Relaxed structures from a DFT study of the etch step (*Ge)2SiCl2 + HCl(g) → (*Ge)SiCl3 + *GeH (HCl breaking the Si-Ge back bond; once the site has reacted with 1 Cl2; Ge in place of two of the site's Si neighbours) on Si(100)-(2×1), with one Cl on each dimer atom

They can include metastable forms and reference structures, such as a clean host or a free molecule. Learned potentials proposed many of the starting structures, and made any amorphous part.

A slab (Cl11Ge2H17Si54), relaxed in r2SCAN+rVV10 with the first 32 atoms held:
84
Lattice="10.8715 0 0 0 10.8715 0 0 0 27.5" pbc="T T F"
H 0.805 0.805 6.004
H 6.24 0.804 6
H 1.913 1.913 6.004
H 7.35 1.914 6
H 3.523 3.523 6.004
H 8.958 3.522 6
H 4.63 4.63 6.004
H 10.068 4.632 6
H 0.804 6.24 6
H 6.241 6.241 6.004
H 1.914 7.35 6
H 7.348 7.348 6.004
H 3.522 8.958 6
H 8.959 8.959 6.004
H 4.632 10.068 6
H 10.066 10.066 6.004
Si 0 0 6.927
Si 5.436 0 6.927
Si 2.718 2.718 6.927
Si 8.154 2.718 6.927
Si 0 5.436 6.927
Si 5.436 5.436 6.927
Si 2.718 8.154 6.927
Si 8.154 8.154 6.927
Si 4.077 1.359 8.286
Si 9.513 1.359 8.286
Si 1.359 4.077 8.286
Si 6.795 4.077 8.286
Si 4.077 6.795 8.286
Si 9.513 6.795 8.286
Si 1.359 9.513 8.286
Si 6.795 9.513 8.286
Si 2.725 0.005 9.624
Si 8.132 0.025 9.638
Si 5.464 2.705 9.644
Si 2.695 5.446 9.642
Si 0.02 8.131 9.635
Si 5.433 8.144 9.626
Si 10.845 2.745 9.664
Si 8.173 5.413 9.669
Si 4.083 4.08 10.933
Si 9.511 9.513 10.909
Si 1.366 1.376 10.953
Si 6.782 6.779 10.973
Si 4.083 9.511 10.972
Si 6.816 1.381 11.074
Si 9.507 4.075 11.128
Si 1.339 6.77 11.06
Si 10.817 0.042 12.236
Si 2.811 2.673 12.277
Si 5.353 5.466 12.311
Si 8.204 8.125 12.252
Si 2.665 8.236 12.336
Si 5.487 10.787 12.36
Si 0.044 5.405 12.527
Si 8.098 2.759 12.552
Si 4.047 1.204 13.646
Si 1.225 9.548 13.633
Ge 4.088 6.969 13.73
Si 6.942 9.484 13.678
Si 9.586 1.344 13.777
Ge 1.576 3.982 13.836
Si 6.579 4.169 13.818
Si 9.443 6.8 13.769
Si 2.224 0.349 14.894
Si 10.356 8.641 14.918
Si 8.713 10.37 14.945
Si 0.579 2.129 15.002
Si 7.589 5.967 14.988
Si 5.992 7.796 14.955
Si 5.221 2.62 15.07
Si 2.937 5.501 15.195
Cl 6.727 1.969 16.277
Cl 3.648 2.694 16.476
Cl 1.399 5.926 16.481
Cl 4.53 5.499 16.577
Cl 2.71 10.442 16.735
Cl 5.622 8.545 16.831
Cl 8.134 5.52 16.925
Cl 10.761 8.468 16.929
Cl 0.078 2.517 16.961
Cl 8.443 10.551 16.98
H 2.445 7.409 18.268
Cl 2.855 7.93 19.368

A slab (Cl11Ge2H17Si54), relaxed in r2SCAN+rVV10 with the first 32 atoms held:
84
Lattice="10.8715 0 0 0 10.8715 0 0 0 27.5" pbc="T T F"
H 0.805 0.805 6.004
H 6.24 0.804 6
H 1.913 1.913 6.004
H 7.35 1.914 6
H 3.523 3.523 6.004
H 8.958 3.522 6
H 4.63 4.63 6.004
H 10.068 4.632 6
H 0.804 6.24 6
H 6.241 6.241 6.004
H 1.914 7.35 6
H 7.348 7.348 6.004
H 3.522 8.958 6
H 8.959 8.959 6.004
H 4.632 10.068 6
H 10.066 10.066 6.004
Si 0 0 6.927
Si 5.436 0 6.927
Si 2.718 2.718 6.927
Si 8.154 2.718 6.927
Si 0 5.436 6.927
Si 5.436 5.436 6.927
Si 2.718 8.154 6.927
Si 8.154 8.154 6.927
Si 4.077 1.359 8.286
Si 9.513 1.359 8.286
Si 1.359 4.077 8.286
Si 6.795 4.077 8.286
Si 4.077 6.795 8.286
Si 9.513 6.795 8.286
Si 1.359 9.513 8.286
Si 6.795 9.513 8.286
Si 2.724 0.006 9.625
Si 8.131 0.025 9.637
Si 5.463 2.705 9.644
Si 2.695 5.446 9.642
Si 0.02 8.131 9.635
Si 5.432 8.145 9.626
Si 10.847 2.744 9.664
Si 8.175 5.413 9.668
Si 4.081 4.077 10.935
Si 9.511 9.514 10.907
Si 1.367 1.376 10.958
Si 6.783 6.779 10.969
Si 4.081 9.512 10.973
Si 6.815 1.381 11.073
Si 9.51 4.075 11.127
Si 1.341 6.77 11.06
Si 10.818 0.038 12.239
Si 8.201 8.128 12.247
Si 2.808 2.674 12.287
Si 5.357 5.463 12.306
Si 2.664 8.237 12.339
Si 5.484 10.789 12.361
Si 8.098 2.76 12.547
Si 0.047 5.406 12.526
Si 1.219 9.54 13.642
Si 4.045 1.201 13.654
Ge 4.099 6.971 13.719
Si 6.944 9.49 13.677
Si 9.586 1.347 13.773
Ge 1.583 3.999 13.848
Si 6.578 4.162 13.815
Si 9.44 6.8 13.758
Si 2.217 0.345 14.897
Si 5.999 7.795 14.947
Si 10.344 8.632 14.923
Si 8.715 10.375 14.943
Si 0.582 2.136 14.993
Si 7.591 5.963 14.978
Si 5.212 2.623 15.076
Si 2.971 5.509 15.199
Cl 6.708 1.984 16.302
Cl 3.622 2.689 16.473
Cl 4.614 5.455 16.528
Cl 1.499 5.994 16.517
Cl 2.675 10.437 16.746
Cl 5.617 8.544 16.824
Cl 8.145 5.522 16.912
Cl 10.696 8.414 16.934
Cl 0.072 2.492 16.968
Cl 8.445 10.571 16.976
H 10.76 4.575 18.523
Cl 10.575 5.254 19.596

A slab (Cl11Ge2H17Si54), relaxed in r2SCAN+rVV10 with the first 32 atoms held:
84
Lattice="10.8715 0 0 0 10.8715 0 0 0 27.5" pbc="T T F"
H 0.805 0.805 6.004
H 6.24 0.804 6
H 1.913 1.913 6.004
H 7.35 1.914 6
H 3.523 3.523 6.004
H 8.958 3.522 6
H 4.63 4.63 6.004
H 10.068 4.632 6
H 0.804 6.24 6
H 6.241 6.241 6.004
H 1.914 7.35 6
H 7.348 7.348 6.004
H 3.522 8.958 6
H 8.959 8.959 6.004
H 4.632 10.068 6
H 10.066 10.066 6.004
Si 0 0 6.927
Si 5.436 0 6.927
Si 2.718 2.718 6.927
Si 8.154 2.718 6.927
Si 0 5.436 6.927
Si 5.436 5.436 6.927
Si 2.718 8.154 6.927
Si 8.154 8.154 6.927
Si 4.077 1.359 8.286
Si 9.513 1.359 8.286
Si 1.359 4.077 8.286
Si 6.795 4.077 8.286
Si 4.077 6.795 8.286
Si 9.513 6.795 8.286
Si 1.359 9.513 8.286
Si 6.795 9.513 8.286
Si 2.725 0.005 9.624
Si 8.132 0.025 9.638
Si 5.464 2.705 9.644
Si 2.695 5.446 9.642
Si 0.02 8.131 9.635
Si 5.433 8.144 9.626
Si 10.845 2.745 9.663
Si 8.173 5.413 9.669
Si 4.082 4.079 10.934
Si 9.51 9.512 10.909
Si 1.366 1.376 10.953
Si 6.781 6.779 10.973
Si 4.083 9.512 10.972
Si 6.815 1.381 11.074
Si 9.508 4.076 11.127
Si 1.339 6.77 11.061
Si 10.817 0.04 12.236
Si 2.809 2.672 12.279
Si 5.352 5.467 12.311
Si 8.202 8.125 12.252
Si 2.665 8.237 12.337
Si 5.486 10.787 12.36
Si 8.097 2.761 12.549
Si 0.045 5.405 12.528
Si 4.047 1.204 13.647
Si 1.223 9.546 13.635
Ge 4.088 6.969 13.73
Si 6.941 9.484 13.679
Si 9.584 1.344 13.773
Ge 1.584 3.992 13.839
Si 6.578 4.169 13.817
Si 9.442 6.8 13.768
Si 2.223 0.348 14.895
Si 10.353 8.639 14.92
Si 8.713 10.371 14.944
Si 0.582 2.132 14.987
Si 7.59 5.966 14.988
Si 5.992 7.794 14.954
Si 5.219 2.623 15.069
Si 2.939 5.51 15.205
Cl 6.727 1.972 16.275
Cl 3.65 2.685 16.479
Cl 1.417 5.945 16.487
Cl 4.552 5.482 16.56
Cl 2.696 10.446 16.742
Cl 5.622 8.546 16.832
Cl 8.138 5.516 16.923
Cl 10.747 8.459 16.928
Cl 0.044 2.509 16.953
Cl 8.443 10.556 16.979
H 1.618 3.601 18.603
Cl 2.277 4.031 19.618

A slab (Cl11Ge2H17Si54), relaxed in r2SCAN+rVV10 with the first 32 atoms held:
84
Lattice="10.8715 0 0 0 10.8715 0 0 0 27.5" pbc="T T F"
H 0.805 0.805 6.004
H 6.24 0.804 6
H 1.913 1.913 6.004
H 7.35 1.914 6
H 3.523 3.523 6.004
H 8.958 3.522 6
H 4.63 4.63 6.004
H 10.068 4.632 6
H 0.804 6.24 6
H 6.241 6.241 6.004
H 1.914 7.35 6
H 7.348 7.348 6.004
H 3.522 8.958 6
H 8.959 8.959 6.004
H 4.632 10.068 6
H 10.066 10.066 6.004
Si 0 0 6.927
Si 5.436 0 6.927
Si 2.718 2.718 6.927
Si 8.154 2.718 6.927
Si 0 5.436 6.927
Si 5.436 5.436 6.927
Si 2.718 8.154 6.927
Si 8.154 8.154 6.927
Si 4.077 1.359 8.286
Si 9.513 1.359 8.286
Si 1.359 4.077 8.286
Si 6.795 4.077 8.286
Si 4.077 6.795 8.286
Si 9.513 6.795 8.286
Si 1.359 9.513 8.286
Si 6.795 9.513 8.286
Si 8.145 0.019 9.644
Si 5.457 2.715 9.645
Si 10.852 2.732 9.633
Si 0.044 8.135 9.638
Si 5.417 8.148 9.645
Si 2.749 10.829 9.639
Si 8.121 5.439 9.65
Si 2.699 5.472 9.65
Si 1.363 1.334 10.903
Si 4.085 4.107 10.942
Si 9.542 9.511 10.916
Si 9.474 4.079 11.007
Si 6.733 6.784 11.014
Si 6.793 1.362 11.057
Si 1.389 6.83 11.096
Si 4.075 9.456 11.068
Si 2.737 2.698 12.184
Si 8.176 8.166 12.232
Si 10.813 5.459 12.348
Si 0.033 10.86 12.263
Si 8.154 2.733 12.44
Si 5.352 5.43 12.415
Si 5.457 10.81 12.4
Si 2.735 8.179 12.58
Si 4.005 1.325 13.595
Ge 1.377 4.054 13.578
Si 9.618 1.348 13.675
Si 6.766 4.144 13.75
Si 9.472 6.85 13.682
Si 6.977 9.542 13.697
Si 1.317 9.612 13.824
Ge 4.178 6.846 14.054
H 2.384 5.015 14.196
Si 0.493 2.301 14.9
Si 5.315 2.708 14.904
Si 10.351 8.641 14.919
Si 8.781 10.437 14.931
Si 2.203 0.623 14.96
Si 7.727 5.933 14.96
Si 6.199 7.799 15.004
Cl 3.825 3.579 16.021
Cl 6.37 1.619 16.265
Si 3.263 6.509 16.309
Cl 2.9 8.489 16.639
Cl 1.505 5.564 16.72
Cl 10.776 2.746 16.816
Cl 8.214 5.352 16.872
Cl 10.493 8.151 16.908
Cl 6.244 8.591 16.909
Cl 2.674 0.57 16.968
Cl 8.771 10.844 16.954
Cl 4.573 5.998 17.795

A slab (Cl11Ge2H17Si54), relaxed in r2SCAN+rVV10 with the first 32 atoms held:
84
Lattice="10.8715 0 0 0 10.8715 0 0 0 27.5" pbc="T T F"
H 0.805 0.805 6.004
H 6.24 0.804 6
H 1.913 1.913 6.004
H 7.35 1.914 6
H 3.523 3.523 6.004
H 8.958 3.522 6
H 4.63 4.63 6.004
H 10.068 4.632 6
H 0.804 6.24 6
H 6.241 6.241 6.004
H 7.348 7.348 6.004
H 1.914 7.35 6
H 3.522 8.958 6
H 8.959 8.959 6.004
H 4.632 10.068 6
H 10.066 10.066 6.004
Si 0 0 6.927
Si 5.436 0 6.927
Si 2.718 2.718 6.927
Si 8.154 2.718 6.927
Si 0 5.436 6.927
Si 5.436 5.436 6.927
Si 2.718 8.154 6.927
Si 8.154 8.154 6.927
Si 4.077 1.359 8.286
Si 9.513 1.359 8.286
Si 1.359 4.077 8.286
Si 6.795 4.077 8.286
Si 4.077 6.795 8.286
Si 9.513 6.795 8.286
Si 1.359 9.513 8.286
Si 6.795 9.513 8.286
Si 8.135 0.01 9.643
Si 0.007 2.736 9.645
Si 5.438 2.697 9.646
Si 8.197 5.404 9.638
Si 0.019 8.11 9.638
Si 5.424 8.173 9.632
Si 2.715 0.032 9.651
Si 2.682 5.455 9.651
Si 4.047 4.069 10.943
Si 6.82 6.789 10.902
Si 9.515 9.483 10.915
Si 1.37 1.421 11.015
Si 4.075 9.551 11.006
Si 6.793 1.362 11.057
Si 9.57 4.08 11.066
Si 1.325 6.765 11.096
Si 5.458 5.417 12.185
Si 10.86 10.848 12.232
Si 8.166 8.119 12.261
Si 2.696 8.213 12.346
Si 5.422 -0.001 12.438
Si 8.218 2.699 12.399
Si 2.725 2.802 12.416
Si 10.848 5.417 12.578
Si 6.831 4.149 13.597
Ge 4.101 6.779 13.576
Si 9.484 1.179 13.696
Si 6.805 9.407 13.672
Si 1.305 9.553 13.681
Si 4.012 1.386 13.751
Si 9.414 6.835 13.821
Ge 1.309 3.974 14.053
H 3.136 5.774 14.191
Si 5.449 2.839 14.905
Si 5.852 7.663 14.9
Si 10.386 8.67 14.917
Si 8.59 10.241 14.924
Si 2.221 0.426 14.96
Si 0.355 1.953 15.004
Si 7.53 5.954 14.96
Cl 4.575 4.332 16.013
Cl 6.539 1.791 16.268
Si 1.646 4.885 16.308
Cl 10.538 5.248 16.64
Cl 2.588 6.645 16.719
Cl 5.398 8.255 16.812
Cl 10.432 1.905 16.908
Cl 0.004 8.53 16.906
Cl 8.178 10.25 16.947
Cl 2.802 10.807 16.872
Cl 7.585 5.492 16.971
Cl 2.162 3.575 17.792
